Relaxed structures: R-3m KSmS2(10-11) on Fd-3m Si(100)

4 cells of KSmS2(10-11) on 8 of Si(100), with [01-1-1] along [011]; the film is strained by +1.1% and −3.9% in the plane and +1.5% along its normal. The learned potential PET-MAD placed the film on the substrate, for up to three pairs of terminations. DFT then relaxed up to 6 Å on each side of the interface, with the rest of the substrate held and the rest of the film rigid, and the same atoms of each slab alone.

The interface (16 H, 24 K, 48 S, 136 Si and 24 Sm atoms), relaxed in r2SCAN+rVV10:
248
Lattice="-7.6806 0 0 -3.8403 -15.3612 0 0 0 60.48" pbc="T T F"
H -9.598 -13.702 7.739
H -5.758 -13.702 7.739
H -9.598 -9.861 7.739
H -5.758 -9.861 7.739
H -5.758 -6.021 7.739
H -1.918 -6.021 7.739
H -5.758 -2.181 7.739
H -1.918 -2.181 7.739
H -9.606 -11.671 8.889
H -5.766 -11.671 8.889
H -9.606 -7.83 8.889
H -5.766 -7.83 8.889
H -5.766 -3.99 8.889
H -1.926 -3.99 8.889
H -5.766 -0.15 8.889
H -1.926 -0.15 8.889
Si -9.601 -13.138 9.113
Si -5.761 -13.138 9.113
Si -9.601 -9.298 9.113
Si -5.761 -9.298 9.113
Si -5.761 -5.457 9.113
Si -1.92 -5.457 9.113
Si -5.761 -1.617 9.113
Si -1.92 -1.617 9.113
Si -7.682 -13.466 10.404
Si -3.842 -13.466 10.404
Si -7.682 -9.625 10.404
Si -3.842 -9.625 10.404
Si -7.682 -5.785 10.404
Si -3.842 -5.785 10.404
Si -7.682 -1.945 10.404
Si -3.842 -1.945 10.404
Si -7.68 -11.543 11.76
Si -3.84 -11.543 11.76
Si -7.68 -7.703 11.76
Si -3.84 -7.703 11.76
Si -7.68 -3.863 11.76
Si -3.84 -3.863 11.76
Si -7.68 -0.022 11.76
Si -3.84 -0.022 11.76
Si -9.601 -15.359 13.116
Si -5.761 -15.359 13.116
Si -9.601 -11.519 13.116
Si -5.761 -11.519 13.116
Si -5.761 -7.679 13.116
Si -1.921 -7.679 13.116
Si -5.761 -3.838 13.116
Si -1.921 -3.838 13.116
Si -9.601 -13.441 14.471
Si -5.76 -13.441 14.471
Si -9.601 -9.601 14.471
Si -5.76 -9.601 14.471
Si -5.76 -5.76 14.471
Si -1.92 -5.76 14.471
Si -5.76 -1.92 14.471
Si -1.92 -1.92 14.471
Si -7.681 -13.441 15.829
Si -3.84 -13.441 15.829
Si -7.681 -9.601 15.829
Si -3.84 -9.601 15.829
Si -7.681 -5.76 15.829
Si -3.84 -5.76 15.829
Si -7.681 -1.92 15.829
Si -3.84 -1.92 15.829
Si -7.681 -11.521 17.186
Si -3.84 -11.521 17.186
Si -7.681 -7.681 17.186
Si -3.84 -7.681 17.186
Si -7.681 -3.84 17.186
Si -3.84 -3.84 17.186
Si -3.84 0 17.186
Si 0 0 17.186
Si -9.601 -11.521 18.544
Si -5.76 -11.521 18.544
Si -5.76 -7.681 18.544
Si -1.92 -7.681 18.544
Si -5.76 -3.84 18.544
Si -1.92 -3.84 18.544
Si -5.76 0 18.544
Si -1.92 0 18.544
Si -9.601 -13.441 19.902
Si -5.76 -13.441 19.902
Si -9.601 -9.601 19.902
Si -5.76 -9.601 19.902
Si -5.76 -5.76 19.902
Si -1.92 -5.76 19.902
Si -5.76 -1.92 19.902
Si -1.92 -1.92 19.902
Si -7.681 -13.441 21.26
Si -3.84 -13.441 21.26
Si -7.681 -9.601 21.26
Si -3.84 -9.601 21.26
Si -7.681 -5.76 21.26
Si -3.84 -5.76 21.26
Si -7.681 -1.92 21.26
Si -3.84 -1.92 21.26
Si -7.681 -11.521 22.617
Si -3.84 -11.521 22.617
Si -7.681 -7.681 22.617
Si -3.84 -7.681 22.617
Si -7.681 -3.84 22.617
Si -3.84 -3.84 22.617
Si -3.84 0 22.617
Si 0 0 22.617
Si -9.601 -11.521 23.975
Si -5.76 -11.521 23.975
Si -5.76 -7.681 23.975
Si -1.92 -7.681 23.975
Si -5.76 -3.84 23.975
Si -1.92 -3.84 23.975
Si -5.76 0 23.975
Si -1.92 0 23.975
Si -9.601 -13.441 25.333
Si -5.76 -13.441 25.333
Si -9.601 -9.601 25.333
Si -5.76 -9.601 25.333
Si -5.76 -5.76 25.333
Si -1.92 -5.76 25.333
Si -5.76 -1.92 25.333
Si -1.92 -1.92 25.333
Si -7.683 -13.439 26.637
Si -7.652 -1.887 26.644
Si -3.832 -13.427 26.744
Si -7.68 -9.675 26.691
Si -3.869 -9.544 26.709
Si -3.867 -5.815 26.709
Si -7.664 -5.685 26.673
Si -3.852 -1.931 26.757
Si -7.749 -7.672 27.884
Si -7.563 -15.278 28.043
Si -7.551 -3.735 28.038
Si -7.682 -11.623 28.087
Si -3.932 -11.44 28.056
Si -3.896 -3.931 28.08
Si -7.561 -0.049 28.068
Si -4.002 -7.678 28.182
Si -1.861 -3.756 29.224
Si -1.917 -7.654 29.313
Si -5.635 -15.307 29.414
Si -9.674 -11.486 29.365
Si -9.44 -15.306 29.453
Si -5.793 -11.595 29.52
Si -6.075 -7.666 29.477
Si -5.753 -3.887 29.631
Si -9.029 -5.669 30.449
Si -8.948 -9.563 30.544
Si -4.693 -1.905 30.645
Si -2.321 -1.941 30.629
Si -10.24 -13.353 30.662
Si -6.542 -9.679 30.733
Si -5.117 -13.476 30.894
Si -6.611 -5.782 30.938
K -7.361 -0.818 31.891
K -4.51 -7.82 32.226
S -2.726 -5.425 32.194
S -9.088 -13.085 32.539
S -9.705 -9.259 32.596
S -4.701 -1.658 32.857
Sm -6.889 -14.609 33.362
Sm -7.57 -10.738 33.443
Sm -8.351 -6.794 33.449
Sm -2.241 -3.055 33.572
S -5.709 -12.362 34.487
S -7.675 -4.387 34.499
S -1.034 -0.759 34.479
S -6.469 -8.429 34.566
K -10.701 -13.586 35.161
K -3.872 -9.871 35.21
K -4.932 -5.786 35.183
K -6.008 -1.987 35.461
S -2.151 -7.181 35.875
S -8.002 -14.873 36.021
S -8.888 -11.028 35.996
S -3.272 -3.363 36.11
Sm -6.819 -12.551 37.017
Sm -7.761 -8.709 37.028
Sm -8.735 -4.866 37.028
Sm -2.049 -0.999 37.059
S -4.683 -14.062 37.968
S -5.643 -10.222 37.968
S -6.603 -6.382 37.968
S -7.563 -2.542 37.968
K -9.622 -15.29 38.808
K -2.901 -11.449 38.808
K -3.862 -7.609 38.808
K -4.822 -3.769 38.808
S -7.839 -12.675 39.646
S -8.799 -8.835 39.646
S -2.079 -4.995 39.646
S -3.039 -1.154 39.646
Sm -5.741 -14.255 40.592
Sm -6.701 -10.415 40.592
Sm -7.661 -6.575 40.592
Sm -0.94 -2.735 40.592
S -4.604 -11.993 41.539
S -5.564 -8.153 41.539
S -6.524 -4.312 41.539
S -7.484 -0.472 41.539
K -9.543 -13.22 42.378
K -2.822 -9.38 42.378
K -3.782 -5.54 42.378
K -4.742 -1.699 42.378
S -6.8 -14.446 43.217
S -7.76 -10.606 43.217
S -8.72 -6.766 43.217
S -2 -2.925 43.217
Sm -5.662 -12.186 44.163
Sm -6.622 -8.346 44.163
Sm -7.582 -4.506 44.163
Sm -0.861 -0.665 44.163
S -3.565 -13.764 45.109
S -4.525 -9.924 45.109
S -5.485 -6.084 45.109
S -6.445 -2.243 45.109
K -8.504 -14.991 45.949
K -9.464 -11.151 45.949
K -2.743 -7.311 45.949
K -3.703 -3.47 45.949
S -6.721 -12.377 46.788
S -7.681 -8.537 46.788
S -8.641 -4.696 46.788
S -1.92 -0.856 46.788
Sm -4.644 -13.918 47.675
Sm -5.585 -10.078 47.669
Sm -6.564 -6.237 47.675
Sm -7.505 -2.398 47.669
S -3.416 -11.579 48.505
S -4.378 -7.716 48.494
S -5.336 -3.898 48.505
S -6.298 -0.035 48.494
K -8.361 -12.827 49.534
K -9.292 -9.064 49.5
K -2.601 -5.146 49.534
K -3.532 -1.383 49.5
S -6.534 -10.34 50.223
S -0.774 -2.659 50.223
S -5.641 -14.172 50.289
S -7.561 -6.491 50.289
Sm -4.305 -11.787 50.996
Sm -5.313 -7.984 50.951
Sm -6.225 -4.106 50.996
Sm -7.234 -0.303 50.951
S -3.454 -9.52 52.03
S -5.374 -1.839 52.03
S -10.217 -13.427 52.076
S -4.457 -5.747 52.076
K -7.625 -14.767 52.917
K -1.864 -7.086 52.917

The strained slab of R-3m KSmS2(10-11) alone (24 K, 48 S and 24 Sm atoms), relaxed in r2SCAN+rVV10:
96
Lattice="-7.6806 0 0 -3.8403 -15.3612 0 0 0 34.56" pbc="T T F"
K -4.935 -7.833 6.6
K -6.856 -0.153 6.602
S -2.354 -9.175 7.42
S -4.274 -1.494 7.421
S -9.126 -13.077 7.475
S -3.365 -5.397 7.474
Sm -8.212 -10.799 8.539
Sm -2.452 -3.118 8.539
Sm -7.212 -14.603 8.576
Sm -9.132 -6.922 8.576
S -5.936 -12.23 9.335
S -6.827 -8.4 9.26
S -7.856 -4.549 9.335
S -1.067 -0.72 9.26
K -4.146 -9.761 10.044
K -6.067 -2.08 10.044
K -10.896 -13.521 10.085
K -5.135 -5.841 10.085
S -8.161 -14.881 11.084
S -9.123 -11.016 11.075
S -2.401 -7.201 11.084
S -3.363 -3.336 11.075
Sm -6.898 -12.505 11.94
Sm -7.839 -8.663 11.937
Sm -8.818 -4.824 11.94
Sm -2.079 -0.982 11.937
S -4.776 -14.033 12.876
S -5.736 -10.192 12.876
S -6.696 -6.352 12.876
S -7.656 -2.512 12.876
K -9.715 -15.26 13.716
K -2.994 -11.419 13.716
K -3.954 -7.579 13.716
K -4.914 -3.739 13.716
S -7.932 -12.646 14.554
S -8.892 -8.805 14.554
S -2.171 -4.965 14.554
S -3.131 -1.125 14.554
Sm -5.833 -14.226 15.5
Sm -6.794 -10.386 15.5
Sm -7.754 -6.545 15.5
Sm -1.033 -2.705 15.5
S -4.697 -11.963 16.447
S -5.657 -8.123 16.447
S -6.617 -4.283 16.447
S -7.577 -0.443 16.447
K -9.636 -13.191 17.287
K -2.915 -9.35 17.287
K -3.875 -5.51 17.287
K -4.835 -1.67 17.287
S -6.893 -14.417 18.125
S -7.853 -10.576 18.125
S -8.813 -6.736 18.125
S -2.092 -2.896 18.125
Sm -5.755 -12.157 19.071
Sm -6.715 -8.316 19.071
Sm -7.675 -4.476 19.071
Sm -0.954 -0.636 19.071
S -3.658 -13.735 20.017
S -4.618 -9.894 20.017
S -5.578 -6.054 20.017
S -6.538 -2.214 20.017
K -8.597 -14.962 20.857
K -9.557 -11.121 20.857
K -2.836 -7.281 20.857
K -3.796 -3.441 20.857
S -6.814 -12.347 21.696
S -7.774 -8.507 21.696
S -8.734 -4.667 21.696
S -2.013 -0.826 21.696
Sm -4.736 -13.888 22.583
Sm -5.678 -10.049 22.577
Sm -6.656 -6.208 22.583
Sm -7.598 -2.368 22.577
S -3.509 -11.549 23.413
S -4.471 -7.686 23.403
S -5.429 -3.869 23.413
S -6.391 -0.006 23.403
K -8.454 -12.797 24.442
K -9.385 -9.034 24.408
K -2.693 -5.117 24.442
K -3.625 -1.354 24.408
S -6.627 -10.31 25.132
S -0.867 -2.63 25.132
S -5.734 -14.142 25.197
S -7.654 -6.462 25.197
Sm -4.398 -11.757 25.904
Sm -5.406 -7.954 25.859
Sm -6.318 -4.077 25.904
Sm -7.326 -0.273 25.859
S -3.547 -9.49 26.938
S -5.467 -1.809 26.938
S -10.31 -13.398 26.984
S -4.55 -5.717 26.984
K -7.717 -14.737 27.826
K -1.957 -7.056 27.826
